Relaxed structures: P-62m CaAgP(10-10) on P-3m1 CaZn2As2(0001)

1 cell of CaAgP(10-10) on 2 of CaZn2As2(0001), with [0001] along [11-20]; the film is strained by +2.2% and −0.9% in the plane and −0.3% along its normal. The learned potential PET-MAD placed the film on the substrate, for up to three pairs of terminations. DFT then relaxed up to 6 Å on each side of the interface, with the rest of the substrate held and the rest of the film rigid, and the same atoms of each slab alone.

The interface (12 Ag, 16 As, 20 Ca, 12 P and 16 Zn atoms), relaxed in r2SCAN+rVV10:
76
Lattice="4.1336 0 0 0 7.1596 0 0 0 64" pbc="T T F"
Zn 2.067 1.195 7.014
Zn 0 4.774 7.014
As 4.131 2.387 7.387
As 2.064 5.967 7.387
Ca 0.002 0.005 9.327
Ca 2.069 3.585 9.327
As 2.067 1.193 11.128
As 0 4.773 11.128
Zn 0 2.386 11.895
Zn 2.067 5.966 11.895
Zn 2.067 1.193 13.71
Zn 0 4.773 13.71
As 0 2.386 14.482
As 2.067 5.966 14.482
Ca 0 0 16.284
Ca 2.067 3.58 16.284
As 2.067 1.193 18.086
As 0 4.773 18.086
Zn 0 2.386 18.858
Zn 2.067 5.966 18.858
Zn 2.067 1.193 20.672
Zn 0 4.773 20.672
As 0 2.386 21.445
As 2.067 5.966 21.445
Ca 0 0 23.247
Ca 2.067 3.58 23.247
As 2.067 1.193 25.049
As 0 4.773 25.049
Zn 0 2.386 25.821
Zn 2.067 5.966 25.821
Zn 2.067 1.193 27.635
Zn 0 4.773 27.635
As 0 2.397 28.393
As 2.067 5.95 28.403
Ca 4.133 0.025 30.16
Ca 2.066 3.559 30.22
As 2.065 1.206 31.849
As 4.133 4.673 32.337
Zn 2.065 6.063 32.529
Zn 4.132 2.102 32.892
Ag 4.13 6.093 34.543
P 4.13 1.423 35.135
Ca 2.063 3.473 35.142
Ca 2.063 0.042 36.565
P 4.129 5.029 36.904
Ag 4.128 2.457 37.481
Ca 2.062 4.408 38.943
P 2.063 1.485 39.014
Ag 4.129 6.815 38.988
Ag 4.13 2.361 40.487
P 4.129 5.043 40.984
Ca 2.063 7.144 41.462
Ca 2.063 3.562 42.522
P 4.129 1.465 43.003
Ag 4.129 5.942 43.496
Ca 2.063 0.843 45.017
Ag 4.129 3.248 45.015
P 2.063 5.053 45.015
Ag 4.13 5.941 46.535
P 4.129 1.463 47.032
Ca 2.063 3.564 47.51
Ca 2.063 7.142 48.569
P 4.129 5.045 49.05
Ag 4.129 2.362 49.544
P 2.063 1.474 51.062
Ca 2.063 4.422 51.064
Ag 4.129 6.827 51.063
Ag 4.13 2.361 52.582
P 4.128 5.051 53.045
Ca 2.062 7.122 53.552
Ca 2.062 3.608 54.579
P 4.128 1.456 55.193
Ag 4.128 5.957 55.571
Ag 4.129 3.472 56.897
Ca 2.058 0.737 57.041
P 2.065 5.077 57.049

The strained slab of P-62m CaAgP(10-10) alone (12 Ag, 12 Ca and 12 P atoms), relaxed in r2SCAN+rVV10:
36
Lattice="4.1336 0 0 0 7.1596 0 0 0 35.84" pbc="T T F"
Ag 4.129 6.269 6.761
P 4.129 1.558 7.029
Ca 2.062 3.46 7.252
Ca 2.063 0.133 8.561
P 4.13 5.003 8.922
Ag 4.129 2.409 9.485
P 2.064 1.485 11.043
Ca 2.063 4.404 10.958
Ag 4.13 6.811 11.018
Ag 4.131 2.35 12.504
P 4.13 5.032 13.002
Ca 2.063 7.133 13.479
Ca 2.063 3.552 14.539
P 4.13 1.455 15.02
Ag 4.13 5.931 15.514
Ca 2.063 0.832 17.034
Ag 4.13 3.237 17.032
P 2.063 5.043 17.032
Ag 4.131 5.93 18.552
P 4.13 1.452 19.049
Ca 2.063 3.553 19.527
Ca 2.063 7.132 20.586
P 4.13 5.034 21.067
Ag 4.13 2.352 21.561
P 2.063 1.463 23.079
Ca 2.063 4.412 23.081
Ag 4.13 6.817 23.08
Ag 4.131 2.35 24.599
P 4.129 5.04 25.062
Ca 2.063 7.112 25.569
Ca 2.063 3.597 26.596
P 4.128 1.445 27.21
Ag 4.128 5.946 27.588
Ag 4.13 3.461 28.915
Ca 2.059 0.727 29.058
P 2.066 5.067 29.066

The interface (12 Ag, 16 As, 20 Ca, 12 P and 16 Zn atoms), relaxed in r2SCAN+rVV10:
76
Lattice="4.1336 0 0 0 7.1596 0 0 0 64" pbc="T T F"
Zn 2.067 1.195 6.824
Zn 0 4.774 6.824
As 4.131 2.387 7.197
As 2.064 5.967 7.197
Ca 0.002 0.005 9.137
Ca 2.069 3.585 9.137
As 2.067 1.193 10.938
As 0 4.773 10.938
Zn 0 2.386 11.705
Zn 2.067 5.966 11.705
Zn 2.067 1.193 13.519
Zn 0 4.773 13.519
As 0 2.386 14.292
As 2.067 5.966 14.292
Ca 0 0 16.094
Ca 2.067 3.58 16.094
As 2.067 1.193 17.896
As 0 4.773 17.896
Zn 0 2.386 18.668
Zn 2.067 5.966 18.668
Zn 2.067 1.193 20.482
Zn 0 4.773 20.482
As 0 2.386 21.254
As 2.067 5.966 21.254
Ca 0 0 23.056
Ca 2.067 3.58 23.056
As 2.067 1.193 24.858
As 0 4.773 24.858
Zn 0 2.386 25.631
Zn 2.067 5.966 25.631
Zn 2.067 1.193 27.445
Zn 0 4.773 27.445
As 0 2.366 28.209
As 2.067 5.974 28.218
Ca 2.067 3.554 29.954
Ca 0 0.01 30.056
As 0.001 4.755 31.59
As 2.067 1.165 32.261
Zn 0.001 2.561 32.602
Zn 2.067 5.586 32.588
Ca 0.001 6.965 34.257
Ag 2.065 2.477 34.899
P 2.068 5.088 34.863
P 0.002 1.483 36.577
Ca 0.001 4.354 36.669
Ag 2.068 6.88 36.718
Ag 2.069 2.323 38.16
P 2.068 5.029 38.691
Ca 0.002 7.132 39.141
Ca 0.002 3.551 40.207
P 2.069 1.453 40.688
Ag 2.068 5.93 41.182
Ca 0.002 0.831 42.702
Ag 2.068 3.235 42.701
P 0.002 5.041 42.701
Ag 2.069 5.929 44.22
P 2.069 1.451 44.718
Ca 0.002 3.552 45.195
Ca 0.002 7.13 46.255
P 2.069 5.033 46.736
Ag 2.068 2.35 47.229
P 0.002 1.462 48.748
Ca 0.002 4.41 48.75
Ag 2.068 6.815 48.748
Ag 2.069 2.349 50.268
P 2.069 5.031 50.765
Ca 0.002 7.132 51.243
Ca 0.002 3.551 52.302
P 2.068 1.455 52.744
Ag 2.067 5.918 53.244
Ag 2.064 3.251 54.749
Ca 0 0.854 54.805
P 0.004 5.034 54.871
Ag 2.067 6.197 56.141
P 2.065 1.534 56.755
Ca 0 3.291 57.215

The strained slab of P-62m CaAgP(10-10) alone (12 Ag, 12 Ca and 12 P atoms), relaxed in r2SCAN+rVV10:
36
Lattice="4.1336 0 0 0 7.1596 0 0 0 36" pbc="T T F"
Ca 0.003 6.823 6.492
P 2.07 5.08 6.958
Ag 2.069 2.57 7.582
P 0.004 1.406 8.819
Ca 0.003 4.379 8.912
Ag 2.07 6.79 8.954
Ag 2.07 2.274 10.473
P 2.071 4.989 10.967
Ca 0.004 7.087 11.404
Ca 0.004 3.513 12.478
P 2.071 1.416 12.959
Ag 2.07 5.893 13.452
Ca 0.004 0.793 14.973
Ag 2.07 3.198 14.971
P 0.004 5.004 14.971
Ag 2.071 5.892 16.491
P 2.071 1.413 16.988
Ca 0.004 3.514 17.466
Ca 0.004 7.093 18.525
P 2.071 4.996 19.006
Ag 2.07 2.313 19.5
P 0.004 1.424 21.018
Ca 0.004 4.373 21.02
Ag 2.07 6.778 21.019
Ag 2.071 2.312 22.538
P 2.071 4.993 23.035
Ca 0.004 7.094 23.513
Ca 0.004 3.513 24.573
P 2.07 1.418 25.014
Ag 2.069 5.88 25.514
Ag 2.067 3.214 27.02
Ca 0.002 0.816 27.076
P 0.006 4.997 27.141
Ag 2.069 6.159 28.412
P 2.067 1.497 29.025
Ca 0.002 3.253 29.486

The interface (12 Ag, 16 As, 20 Ca, 12 P and 16 Zn atoms), relaxed in r2SCAN+rVV10:
76
Lattice="4.1336 0 0 0 7.1596 0 0 0 64" pbc="T T F"
Zn 2.067 1.195 6.899
Zn 0 4.774 6.899
As 4.131 2.387 7.273
As 2.064 5.967 7.273
Ca 0.002 0.005 9.213
Ca 2.069 3.585 9.213
As 2.067 1.193 11.013
As 0 4.773 11.013
Zn 0 2.386 11.78
Zn 2.067 5.966 11.78
Zn 2.067 1.193 13.595
Zn 0 4.773 13.595
As 0 2.386 14.367
As 2.067 5.966 14.367
Ca 0 0 16.169
Ca 2.067 3.58 16.169
As 2.067 1.193 17.971
As 0 4.773 17.971
Zn 0 2.386 18.743
Zn 2.067 5.966 18.743
Zn 2.067 1.193 20.558
Zn 0 4.773 20.558
As 0 2.386 21.33
As 2.067 5.966 21.33
Ca 0 0 23.132
Ca 2.067 3.58 23.132
As 2.067 1.193 24.934
As 0 4.773 24.934
Zn 0 2.386 25.706
Zn 2.067 5.966 25.706
Zn 2.067 1.193 27.521
Zn 0 4.773 27.521
As 0 2.378 28.282
As 2.067 5.971 28.287
Ca 2.067 3.622 30.066
Ca 0 7.14 30.097
As 2.067 1.209 31.91
As 0 4.796 31.943
Zn 0 2.449 32.362
Zn 2.067 5.956 32.761
Ag 0 4.039 34.726
Ca 2.066 1.447 34.831
P 2.067 5.815 35.078
Ag 0 6.617 36.33
P 4.133 2.201 36.683
Ca 2.066 4.244 37.318
Ca 2.066 0.655 38.299
P 4.133 5.751 38.843
Ag 4.133 3.045 39.309
Ag 4.132 0.363 40.815
P 2.066 2.169 40.815
Ca 2.066 5.118 40.816
Ag 0 3.057 42.334
P 4.133 5.738 42.831
Ca 2.066 0.68 43.309
Ca 2.066 4.258 44.369
P 4.133 2.161 44.85
Ag 4.133 6.638 45.343
Ca 2.066 1.538 46.864
Ag 4.132 3.943 46.862
P 2.066 5.749 46.862
Ag 0 6.636 48.382
P 4.133 2.158 48.879
Ca 2.066 4.259 49.357
Ca 2.066 0.678 50.416
P 4.133 5.741 50.897
Ag 4.133 3.058 51.391
P 2.068 2.195 52.829
Ag 4.132 0.36 52.889
Ca 2.065 5.11 52.931
Ag 4.13 3.09 54.391
P 4.132 5.708 54.952
Ca 2.064 0.85 55.322
Ca 2.065 4.169 56.609
P 4.129 2.287 56.867
Ag 4.132 6.998 57.124

The strained slab of P-62m CaAgP(10-10) alone (12 Ag, 12 Ca and 12 P atoms), relaxed in r2SCAN+rVV10:
36
Lattice="4.1336 0 0 0 7.1596 0 0 0 35.84" pbc="T T F"
Ca 2.065 1.458 6.754
P 2.065 5.817 6.785
Ag 4.133 4.211 6.93
Ag 4.131 6.678 8.248
P 4.132 2.15 8.617
Ca 2.066 4.3 9.216
Ca 2.065 0.662 10.254
P 4.132 5.747 10.781
Ag 4.132 3.068 11.244
Ag 4.132 0.363 12.755
P 2.066 2.169 12.755
Ca 2.066 5.118 12.757
Ag 4.133 3.057 14.275
P 4.133 5.738 14.772
Ca 2.066 0.68 15.25
Ca 2.066 4.258 16.309
P 4.133 2.161 16.79
Ag 4.132 6.638 17.284
Ca 2.066 1.538 18.804
Ag 4.132 3.943 18.803
P 2.066 5.749 18.802
Ag 4.133 6.637 20.322
P 4.133 2.159 20.819
Ca 2.066 4.259 21.297
Ca 2.066 0.678 22.357
P 4.133 5.741 22.837
Ag 4.132 3.058 23.331
Ag 4.132 0.36 24.829
P 2.068 2.195 24.769
Ca 2.065 5.11 24.871
Ag 4.13 3.09 26.331
P 4.132 5.708 26.893
Ca 2.064 0.85 27.262
Ca 2.065 4.169 28.55
P 4.128 2.287 28.807
Ag 4.132 6.998 29.064
